Relaxed structures: amorphous Zr61Y39

A learned potential made each cell by melting and quenching, and DFT then relaxed it at 0 K.

A cell of the glass, with its volume free (Y38Zr60), relaxed in r2SCAN:
98
Lattice="13.8195 0 0 0 13.8195 0 0 0 13.8195" pbc="T T T"
Zr 9.008 0.964 0.251
Y 7.042 6.7 0.28
Y 3.255 2.534 0.478
Y 1.841 5.813 0.607
Y 11.301 8.988 0.635
Zr 10.563 12.016 0.758
Zr 12.355 5.318 1.05
Y 8.006 9.842 0.977
Y 8.762 4.081 1.547
Zr 1.789 10.304 1.545
Zr 4.779 10.199 1.667
Zr 11.329 2.147 1.812
Y 3.648 13.232 1.771
Y 0.226 13.745 1.862
Y 4.716 4.938 2.115
Zr 13.529 7.748 2.641
Y 6.22 1.849 2.693
Zr 8.335 13.107 2.714
Y 9.656 7.134 2.888
Y 1.002 3.849 3.01
Zr 13.002 10.708 3.049
Zr 6.417 8.02 3.217
Y 2.981 7.79 3.355
Zr 9.953 10.524 3.41
Zr 11.253 13.316 3.465
Zr 6.698 10.792 3.986
Y 11.663 4.735 4.235
Y 2.996 1.659 4.417
Y 6.884 5.194 4.448
Y 3.097 11.084 4.421
Zr 12.65 1.728 4.553
Y 9.234 2.236 4.781
Zr 0.508 12.99 4.85
Zr 0.452 6.267 5.12
Y 5.533 13.405 5.096
Zr 11.683 8.209 5.16
Zr 0.573 9.26 5.384
Zr 8.692 12.797 5.48
Y 3.5 5.126 5.78
Zr 11.866 11.334 5.777
Y 8.511 8.982 5.941
Zr 0.745 3.299 6.132
Y 4.928 8.596 6.185
Y 9.494 5.851 6.267
Y 5.971 2.635 6.447
Zr 10.963 0.268 6.918
Zr 2.745 13.25 6.879
Zr 6.684 11.448 7.282
Zr 11.801 3.058 7.507
Zr 12.433 6.108 7.605
Zr 13.794 0.72 7.677
Y 0.431 11.399 7.805
Y 6.329 5.996 7.916
Y 1.716 7.686 7.997
Y 2.91 2.299 8.216
Zr 12.401 9.019 8.181
Zr 8.242 0.261 8.288
Zr 5.261 0.134 8.517
Y 8.765 3.482 8.537
Y 9.871 11.279 8.565
Y 3.876 10.804 8.858
Zr 0.486 4.51 8.976
Zr 7.193 9.152 9.146
Zr 3.352 5.257 9.342
Y 9.81 7.202 9.265
Y 2.037 13.316 9.947
Zr 4.436 7.981 9.952
Zr 10.652 1.261 10.057
Y 5.692 3.244 10.117
Zr 11.428 4.387 10.236
Zr 6.653 12.055 10.25
Zr 12.564 12.734 10.222
Zr 12.789 7.315 10.609
Zr 0.733 9.939 10.624
Zr 13.488 2.018 10.709
Zr 6.981 6.887 10.987
Zr 7.827 1.187 11.239
Zr 2.503 3.141 11.286
Zr 2.101 7.189 11.312
Zr 11.636 10.135 11.375
Zr 9.516 12.467 11.643
Zr 8.892 9.291 11.656
Y 4.587 0.444 11.848
Zr 8.259 4.261 11.822
Zr 0.117 4.947 11.994
Zr 6.001 9.609 12.123
Zr 4.485 5.44 12.271
Y 3.208 11.057 12.545
Y 10.314 6.436 12.652
Zr 1.392 0.185 12.811
Zr 10.832 3.009 12.815
Zr 12.085 0.288 13.006
Zr 0.3 8.325 13.318
Zr 13.571 11.418 13.295
Zr 6.364 2.772 13.38
Y 6.778 12.766 13.734
Zr 13.781 2.688 13.799
Zr 3.862 8.067 13.793

A cell of the glass, with its volume free (Y40Zr62), relaxed in r2SCAN:
102
Lattice="13.99 0 0 0 13.99 0 0 0 13.99" pbc="T T T"
Zr 2.489 5.944 0
Zr 0.746 0.927 0.112
Zr 8.518 3.366 0.236
Zr 4.83 7.827 0.349
Y 8.39 6.456 0.41
Y 11.471 1.691 0.615
Zr 0.085 3.885 0.592
Zr 12.814 10.126 0.93
Zr 3.126 3.535 1.432
Zr 10.894 4.783 1.558
Zr 5.556 5.247 1.603
Y 3.661 13.727 1.553
Y 5.858 2.202 1.677
Y 13.602 6.867 1.75
Y 8.4 0.278 1.772
Zr 11.143 12.589 1.762
Y 4.65 10.58 1.86
Zr 0.456 12.585 1.918
Y 8.294 10.963 2.447
Y 10.416 8.382 2.534
Zr 1.369 1.66 2.836
Zr 3.446 7.03 2.857
Y 1.51 9.612 2.983
Zr 7.869 4.588 3.185
Y 6.682 7.749 3.197
Zr 12.556 0.79 3.497
Zr 12.912 3.976 3.626
Zr 1.56 4.879 3.569
Zr 9.898 2.475 3.652
Zr 6.045 12.924 3.955
Y 12.7 11.183 4.137
Zr 3.177 12.103 4.367
Zr 10.525 5.393 4.537
Zr 9.391 13.342 4.636
Y 3.924 1.311 4.702
Zr 7.203 1.65 4.721
Y 4.609 4.636 4.671
Zr 4.27 9.381 4.842
Y 12.816 7.901 4.966
Zr 0.832 13.635 5.077
Zr 10.198 10.179 5.535
Zr 0.982 2.578 5.62
Y 7.122 10.475 5.625
Zr 8.773 7.584 5.709
Zr 11.701 2.681 5.998
Y 2.32 7.105 6.018
Y 8.194 4.295 6.432
Y 1.341 10.597 6.603
Y 12.013 13.455 6.553
Y 13.573 5.059 6.698
Y 5.879 7.177 6.728
Zr 4.278 11.314 7.235
Zr 9.218 1.206 7.332
Zr 5.308 2.853 7.262
Zr 11.077 6.742 7.296
Y 6.247 13.836 7.293
Y 2.648 0.168 7.731
Zr 9.218 12.188 7.738
Y 12.297 10.24 7.861
Y 2.482 4.217 8.243
Zr 13.682 1.795 8.339
Zr 9.543 9.059 8.444
Zr 3.886 8.532 8.676
Zr 8.376 6.449 8.795
Y 0.377 7.646 8.858
Y 6.615 10.087 8.9
Y 10.651 3.771 8.958
Zr 13.923 12.642 9.155
Zr 5.479 5.142 9.27
Zr 7.423 2.767 9.423
Zr 11.222 0.185 9.58
Zr 13.503 4.629 9.882
Zr 2.081 10.615 9.855
Zr 8.207 13.829 10.103
Zr 4.507 2.351 10.196
Zr 11.344 6.851 10.187
Y 4.773 13 10.381
Zr 10.438 11.402 10.5
Y 1.663 0.769 10.763
Y 2.889 6.831 10.941
Zr 6.331 7.47 10.949
Y 13.07 9.643 11.342
Zr 8.34 5.067 11.375
Zr 9.148 8.267 11.405
Zr 7.882 11.03 11.415
Zr 9.673 2.235 11.553
Y 12.938 2.139 11.768
Zr 1.918 3.867 11.785
Y 4.522 9.877 11.821
Zr 13.926 6.301 12.295
Zr 6.914 1.456 12.419
Y 5.245 4.48 12.562
Zr 11.187 4.781 12.556
Y 12.707 12.746 12.604
Zr 9.484 13.432 12.788
Y 2.023 12.145 12.884
Zr 3.627 1.655 13
Zr 11.439 7.71 13.399
Y 1.551 8.935 13.577
Zr 7.222 9.187 13.587
Zr 10.046 10.474 13.636
Y 6.327 12.505 13.614

A cell of the glass, with its volume free (Y38Zr60), relaxed in r2SCAN:
98
Lattice="13.819 0 0 0 13.819 0 0 0 13.819" pbc="T T T"
Y 4.687 2.017 0.207
Zr 10.422 2.529 0.219
Zr 5.097 5.788 0.255
Zr 13.809 11.483 0.484
Zr 9.648 5.284 0.758
Zr 2.257 9.428 0.791
Y 5.479 9.131 0.859
Zr 12.562 0.422 0.959
Y 6.809 13.688 1.033
Zr 13.165 3.503 1.446
Zr 1.141 6.402 1.568
Y 9.853 8.473 1.922
Y 3.647 12.234 1.905
Zr 12.298 6.329 2.183
Zr 13.239 9.262 2.184
Zr 11.101 11.657 2.197
Y 1.696 1.49 2.428
Y 7.282 3.231 2.442
Y 7.966 11.13 2.508
Zr 3.476 4.053 2.554
Y 7.055 6.695 2.699
Y 9.712 0.659 2.782
Y 3.702 7.195 3.074
Zr 10.487 4.07 3.319
Zr 4.858 1.372 3.483
Y 0.036 12.471 3.54
Zr 2.18 9.944 3.738
Zr 0.415 4.607 4.102
Zr 5.206 10.106 4.075
Y 12.604 1.829 4.36
Zr 11.668 9.766 4.536
Zr 11.008 7.027 4.755
Zr 0.263 7.665 4.813
Zr 5.225 4.419 4.903
Y 7.082 13.109 5.026
Zr 2.805 2.484 5.246
Y 8.438 9.089 5.206
Y 8.375 5.544 5.397
Y 10.684 12.59 5.522
Y 3.494 12.505 5.569
Y 8.935 2.452 5.77
Zr 2.615 5.817 5.839
Zr 5.526 7.307 5.802
Zr 11.701 4.497 6.114
Y 0.49 10.659 6.334
Zr 3.256 9.033 6.351
Zr 5.755 1.894 6.547
Zr 0.43 0.102 6.757
Zr 6.086 10.617 6.759
Zr 0.512 3.203 7.1
Zr 11.85 8.75 7.351
Zr 13.795 6.2 7.491
Zr 3.01 0.903 7.835
Zr 3.613 3.756 7.902
Y 6.483 4.907 7.931
Y 11.596 1.236 8.037
Y 9.163 10.676 7.976
Y 8.434 0.156 8.265
Y 9.924 6.403 8.315
Zr 12.317 11.928 8.301
Zr 6.885 8.215 8.383
Zr 3.9 6.888 8.532
Zr 5.476 13.017 8.668
Y 1.224 8.729 8.973
Zr 1.69 12.313 9.013
Zr 4.148 10.204 9.061
Zr 8.993 3.357 9.194
Zr 6.05 2.085 9.398
Zr 12.288 3.911 9.419
Zr 0.652 1.531 9.645
Y 1.356 4.794 10.096
Zr 12.597 6.941 10.343
Zr 6.942 10.656 10.329
Zr 12.284 9.896 10.359
Zr 7.851 6.027 10.59
Zr 9.287 8.799 10.64
Zr 9.933 11.843 10.799
Y 3.619 0.828 10.874
Zr 10.314 1.527 11.06
Y 4.798 4.618 11.062
Y 5.347 8.154 11.352
Y 12.805 13.02 11.399
Y 7.22 0.078 11.491
Zr 10.373 4.635 11.592
Y 1.705 10.628 11.684
Zr 13.051 2.405 12.338
Y 2.451 7.137 12.311
Y 4.764 11.651 12.383
Y 7.598 3.399 12.58
Zr 10.779 7.391 12.817
Zr 12.934 5.332 12.957
Zr 13.601 8.425 13.096
Zr 8.134 10.663 13.13
Y 1.644 0.099 13.193
Zr 11.152 10.419 13.18
Zr 7.789 7.36 13.277
Y 2.113 3.787 13.378
Zr 9.945 13.305 13.472

A cell of the glass, with its volume free (Y40Zr62), relaxed in r2SCAN:
102
Lattice="14.0219 0 0 0 14.0219 0 0 0 14.0219" pbc="T T T"
Y 11.194 5.252 0.134
Zr 4.92 10.243 0.338
Y 3.122 7.304 0.397
Zr 6.294 13.083 0.381
Y 9.457 2.449 0.537
Zr 3.861 1.272 0.592
Y 12.205 0.273 0.743
Y 13.679 10.11 0.71
Zr 1.662 4.384 1.183
Y 5.322 4.83 1.412
Zr 8.144 10.671 1.475
Zr 3.124 12.449 1.545
Zr 6.148 8.05 1.59
Zr 6.771 2.037 1.877
Y 11.081 8.296 1.869
Zr 8.8 13.626 2.228
Zr 11.284 11.544 2.31
Zr 1.293 1.043 2.408
Y 8.554 5.619 2.37
Y 12.835 3.36 2.487
Y 2.574 9.499 2.905
Zr 0.13 12.532 2.906
Zr 0.109 6.949 2.974
Zr 5.587 13.831 3.098
Zr 2.88 5.789 3.341
Zr 9.806 2.746 3.631
Y 3.932 2.667 3.675
Zr 8.191 8.606 3.658
Y 5.728 10.734 3.718
Zr 11.355 0.058 3.854
Zr 13.51 9.752 3.94
Zr 6.854 3.972 4.426
Y 11.186 5.805 4.44
Y 5.386 7.139 4.446
Zr 9.102 11.712 4.437
Y 2.914 13.265 4.797
Zr 0.54 4.912 5.058
Y 7.888 0.979 5.185
Zr 13.888 0.703 5.278
Zr 2.062 7.63 5.412
Y 10.758 9.013 5.433
Zr 12.512 11.986 5.642
Zr 12.178 3.192 5.726
Zr 1.905 2.498 6.164
Zr 7.828 9.821 6.256
Zr 9.339 3.74 6.402
Zr 13.483 7.62 6.405
Y 7.906 6.656 6.514
Y 3.752 5.105 6.662
Y 1.394 10.837 6.703
Y 6.461 12.495 6.716
Zr 10.868 0.809 6.833
Y 4.76 1.438 6.879
Y 4.559 9.338 6.948
Zr 6.684 3.83 7.407
Zr 11.69 5.511 7.714
Y 9.786 11.989 7.684
Zr 1.63 0.152 7.976
Zr 13.66 2.216 8.104
Zr 0.759 5.161 8.141
Zr 8.335 1.287 8.448
Zr 1.869 8.146 8.464
Zr 12.947 13.112 8.511
Y 12.646 9.997 8.571
Y 10.08 7.967 8.716
Y 4.171 12.761 9.034
Zr 2.513 3.008 9.154
Zr 11.139 2.967 9.207
Y 7.087 9.893 9.209
Zr 8.487 5.01 9.316
Y 5.525 6.559 9.297
Zr 13.315 7 9.911
Zr 10.721 0.094 9.993
Y 5.627 2.65 9.996
Y 1.506 11.806 10.418
Y 7.106 13.176 10.496
Zr 9.898 10.579 10.697
Y 4.205 9.632 10.803
Zr 0.009 0.828 10.903
Y 2.417 6.599 10.95
Zr 10.59 5.308 11.034
Zr 8.357 7.696 11.132
Zr 8.896 2.421 11.171
Y 13.892 4.131 11.153
Zr 0.209 9.209 11.326
Zr 3.056 1.079 11.463
Y 12.562 12.104 11.902
Zr 11.386 8.108 12.093
Zr 11.675 2.286 12.191
Zr 4.237 12.571 12.423
Y 3.694 3.977 12.548
Zr 7.229 10.304 12.516
Zr 6.2 1.537 12.748
Y 7.561 4.83 12.726
Zr 5.758 7.5 12.708
Y 9.246 13.469 12.988
Zr 2.297 10.347 13.272
Y 0.006 6.806 13.494
Zr 10.238 10.495 13.548
Zr 0.721 2.262 13.642
Zr 1.247 13.41 13.669
Zr 8.658 7.811 13.93

A cell of the glass, with its volume free (Y38Zr60), relaxed in r2SCAN:
98
Lattice="13.8208 0 0 0 13.8208 0 0 0 13.8208" pbc="T T T"
Zr 4.964 1.947 0.133
Zr 6.51 9.732 0.143
Y 12.587 7.203 0.219
Zr 9.628 9.274 0.266
Zr 13.549 0.327 0.391
Y 2.383 8.435 0.463
Y 8.141 0.974 0.746
Zr 7.169 4.024 0.798
Zr 5.651 12.696 0.809
Zr 2.109 3.038 1.117
Zr 4.368 4.937 1.06
Zr 11.086 1.971 1.569
Zr 8.835 11.883 1.56
Zr 1.143 5.603 1.742
Zr 5.614 7.381 1.905
Y 3 0.434 2.314
Zr 11.801 12.924 2.375
Y 9.594 6.56 2.546
Zr 12.248 4.604 2.627
Y 4.358 10.239 2.704
Zr 7.771 9.288 2.825
Zr 13.766 1.869 2.906
Y 11.062 9.749 3.017
Y 6.099 1.755 3.154
Y 0.265 8.302 3.246
Y 0.91 11.704 3.246
Zr 9.034 3.388 3.328
Zr 6.8 5.111 3.625
Zr 6.691 12.497 3.706
Y 3.265 6.853 3.941
Zr 9.31 0.466 4.027
Y 3.556 3.6 4.035
Zr 0.672 4.623 4.637
Zr 9.031 11.278 4.79
Zr 3.765 12.531 4.802
Zr 12.037 6.536 5.137
Y 11.695 2.777 5.161
Zr 6.301 7.526 5.164
Zr 9.493 8.37 5.586
Zr 2.866 9.804 5.581
Y 12.18 13.241 5.568
Zr 7.515 2.522 5.89
Y 1.254 1.469 5.965
Y 9.222 5.196 6.087
Y 6.146 10.378 6.082
Y 12.65 9.841 6.157
Y 4.614 1.316 6.439
Zr 5.344 4.719 6.511
Zr 1.289 11.995 6.545
Zr 7.396 13.202 6.531
Zr 0.528 7.241 6.626
Zr 3.59 7.183 6.999
Zr 9.817 1.225 7.105
Zr 2.39 4.337 7.193
Zr 12.982 4.617 7.564
Y 10.135 11.64 7.717
Zr 7.105 6.705 7.952
Y 11.158 7.349 8.215
Zr 8.401 9.221 8.341
Y 4.187 12.278 8.286
Zr 1.771 9.518 8.363
Zr 12.536 1.328 8.521
Zr 7.009 0.846 8.702
Zr 13.143 11.926 8.691
Zr 6.897 3.783 8.876
Y 5.079 9.027 8.944
Zr 1.53 0.204 9.075
Zr 1.452 6.346 9.108
Y 10.172 3.757 9.2
Y 4.109 2.499 9.561
Zr 7.229 11.586 9.622
Zr 4.587 5.766 9.657
Y 0.961 3.202 9.901
Y 9.953 0.066 10.183
Y 13.335 8.986 10.499
Zr 7.767 5.675 10.782
Zr 1.767 11.472 10.775
Y 12.699 5.388 10.964
Zr 2.648 8.398 11.019
Zr 7.181 8.692 11.13
Y 10.357 10.695 11.067
Zr 13.027 13.098 11.204
Y 5.063 13.718 11.317
Y 10.145 7.425 11.516
Y 7.873 2.218 11.64
Zr 12.167 2.013 11.73
Zr 4.816 10.671 11.747
Zr 5.38 4.164 12.056
Y 2.024 1.133 12.28
Y 2.223 5.284 12.388
Zr 7.722 12.305 12.473
Zr 4.913 7.21 12.66
Y 10.131 4.414 13.304
Zr 10.791 13.274 13.302
Zr 7.698 6.832 13.613
Zr 13.325 3.55 13.733
Y 12.945 10.747 13.792
Y 2.524 11.879 13.806

A cell of the glass, with its volume free (Y40Zr62), relaxed in r2SCAN:
102
Lattice="14.0125 0 0 0 14.0125 0 0 0 14.0125" pbc="T T T"
Zr 8.482 1.068 0.017
Zr 2.219 7.896 0.016
Zr 11.584 4.537 0.215
Zr 1.177 2.683 0.435
Zr 8.036 7.179 0.368
Zr 3.075 13.656 0.504
Y 6.232 3.892 0.876
Zr 11.975 1.577 0.962
Zr 0.358 5.612 1.102
Zr 13.643 8.817 1.077
Y 8.464 11.906 1.23
Zr 3.178 5.045 1.62
Zr 10.231 9.099 1.613
Zr 5.942 0.433 1.652
Zr 4.875 11.387 1.735
Y 12.237 11.969 1.688
Zr 9.282 3.084 1.867
Y 4.482 8.088 2.221
Zr 3.705 2.147 2.261
Zr 9.424 5.936 2.27
Y 0.72 0.057 2.54
Zr 12.124 6.644 2.687
Y 1.906 10.734 2.842
Zr 7.465 8.897 3.076
Zr 11.718 3.659 3.183
Y 9.949 0.346 3.26
Zr 6.564 5.787 3.583
Y 1.071 3.449 3.683
Y 1.54 6.97 3.789
Zr 3.895 13.281 3.784
Zr 10.313 10.786 4.061
Y 6.738 2.406 4.153
Y 13.001 8.967 4.379
Zr 5.047 10.333 4.506
Zr 3.919 4.521 4.563
Y 7.063 12.864 4.632
Zr 10.016 7.762 4.727
Y 12.753 1.104 4.951
Zr 9.144 4.752 5.104
Zr 13.06 11.87 5.163
Zr 4.665 7.362 5.401
Y 12.685 5.046 5.729
Y 3.51 1.635 5.854
Zr 8.096 10.154 5.915
Zr 1.354 13.161 5.879
Y 2.23 9.75 6.011
Y 9.922 2.112 6.31
Zr 7.59 7.168 6.342
Zr 6.142 4.682 6.37
Zr 9.943 12.854 6.364
Zr 11.154 9.925 6.81
Y 2.238 5.664 6.919
Y 4.428 12.586 6.949
Zr 13.608 7.821 7.198
Y 6.93 1.253 7.501
Y 0.592 2.534 7.635
Y 5.317 9.452 7.712
Zr 12.627 13.568 7.747
Y 10.54 6.519 7.822
Zr 0.052 10.814 7.994
Zr 7.666 12.213 8.298
Y 8.233 4.461 8.816
Zr 1.872 8.321 8.802
Y 8.689 9.144 8.843
Zr 1.83 13.948 8.79
Y 4.062 2.903 8.969
Y 11.507 3.32 9.002
Y 4.991 6.412 9.011
Zr 10.015 0.355 9.2
Zr 10.734 11.608 9.335
Y 0.182 5.546 9.54
Zr 2.771 11.007 9.632
Y 12.139 8.625 10.077
Y 5.088 13.657 10.101
Zr 13.14 0.901 10.34
Y 5.96 10.307 10.746
Zr 13.626 12.04 10.781
Y 7.758 1.934 10.963
Zr 1.706 2.147 10.957
Y 7.698 7.054 11.055
Zr 5.9 4.387 11.209
Zr 3.471 8.148 11.246
Zr 10.783 5.508 11.287
Y 8.214 12.696 11.348
Zr 0.926 9.387 11.576
Zr 2.4 13.149 11.652
Zr 13.385 3.459 12.043
Y 2.621 5.024 12.089
Zr 10.693 2.389 12.151
Y 9.341 9.704 12.367
Zr 13.658 6.698 12.467
Y 11.037 13.18 12.666
Y 4.532 1.923 12.811
Zr 12.396 10.104 12.922
Zr 3.704 10.561 13.031
Zr 8.61 4.319 13.058
Zr 0.012 0.22 13.174
Y 5.215 6.762 13.311
Zr 5.903 12.76 13.304
Zr 11.138 7.379 13.7
Zr 0.968 11.468 13.802
Zr 6.449 9.637 13.893
